Relaxed structures: Si0.65625Ge0.34375/Si on Si0.75Ge0.25(001)

Each layer is strained to the substrate's lattice, and an alloy is one quasirandom cell.

A superlattice of the two layers (Ge19Si77), relaxed in r2SCAN:
96
Lattice="7.7584 0 0 0 7.7584 0 0 0 32.703" pbc="T T T"
Si 0.03 0.005 0.682
Ge 3.902 3.884 0.669
Ge 7.737 3.877 0.683
Si 3.85 7.758 0.658
Si 1.953 0.02 2.049
Ge 5.808 7.755 2.026
Ge 1.946 3.862 2.103
Si 5.813 3.885 2.082
Si 1.972 1.904 3.453
Ge 5.785 1.954 3.46
Ge 5.811 5.807 3.484
Ge 1.948 5.86 3.485
Ge 0.031 1.908 4.834
Si 3.849 1.934 4.861
Si 0 5.848 4.858
Si 3.879 5.823 4.891
Si 3.875 0.007 6.222
Ge 0.011 3.902 6.233
Si 3.867 3.872 6.223
Si 0.003 7.737 6.233
Si 5.819 0.021 7.553
Si 1.963 3.886 7.611
Si 5.795 3.859 7.585
Si 1.939 7.751 7.58
Si 1.919 1.933 8.923
Si 5.84 1.925 8.922
Si 1.946 5.826 8.95
Ge 5.812 5.834 8.951
Si 0.002 1.915 10.285
Ge 3.879 1.908 10.294
Si 0.029 5.843 10.313
Si 3.849 5.85 10.322
Si 0.033 0.008 11.669
Ge 3.896 3.903 11.691
Ge 7.742 3.872 11.671
Si 3.847 7.738 11.698
Ge 5.823 7.749 13.034
Si 1.936 0.022 13.066
Ge 1.938 3.857 13.113
Si 5.822 3.888 13.079
Si 1.962 1.904 14.47
Ge 5.794 1.956 14.458
Ge 5.827 5.802 14.492
Ge 1.932 5.856 14.494
Ge 0.023 1.932 15.861
Si 3.856 1.931 15.855
Si 0 5.824 15.892
Si 3.879 5.824 15.875
Si 3.881 0.002 17.215
Si 0.009 3.896 17.231
Si 3.869 3.875 17.202
Si 7.755 7.738 17.245
Si 5.812 0.001 18.573
Si 1.945 3.882 18.571
Si 5.812 3.877 18.553
Si 1.945 7.754 18.569
Si 1.941 1.938 19.91
Si 5.817 1.943 19.91
Si 1.946 5.818 19.918
Si 5.812 5.814 19.908
Si 0 1.94 21.253
Si 3.879 1.94 21.257
Si 3.881 5.817 21.262
Si 7.756 5.817 21.251
Si 3.88 0 22.602
Si 0 3.879 22.599
Si 3.879 3.877 22.603
Si 7.757 7.757 22.598
Si 1.939 0 23.945
Si 5.819 0 23.946
Si 1.939 3.879 23.944
Si 5.82 3.878 23.945
Si 1.939 1.941 25.29
Si 5.819 1.94 25.29
Si 1.94 5.816 25.289
Si 5.819 5.817 25.289
Si -0.001 1.942 26.634
Si 3.88 1.942 26.635
Si 0 5.816 26.633
Si 3.88 5.816 26.634
Si 0.002 0 27.972
Si 3.878 -0.001 27.974
Si 3.882 3.88 27.986
Si 7.755 3.879 27.983
Si 1.938 0.001 29.318
Si 1.938 3.879 29.324
Si 5.821 3.881 29.339
Si 5.821 7.757 29.311
Si 1.938 1.938 30.667
Si 5.821 1.926 30.668
Si 1.936 5.821 30.663
Si 5.823 5.834 30.674
Si 0.001 1.915 32.012
Si 3.879 1.917 32.005
Si 0.006 5.846 32.019
Si 3.873 5.844 32.001
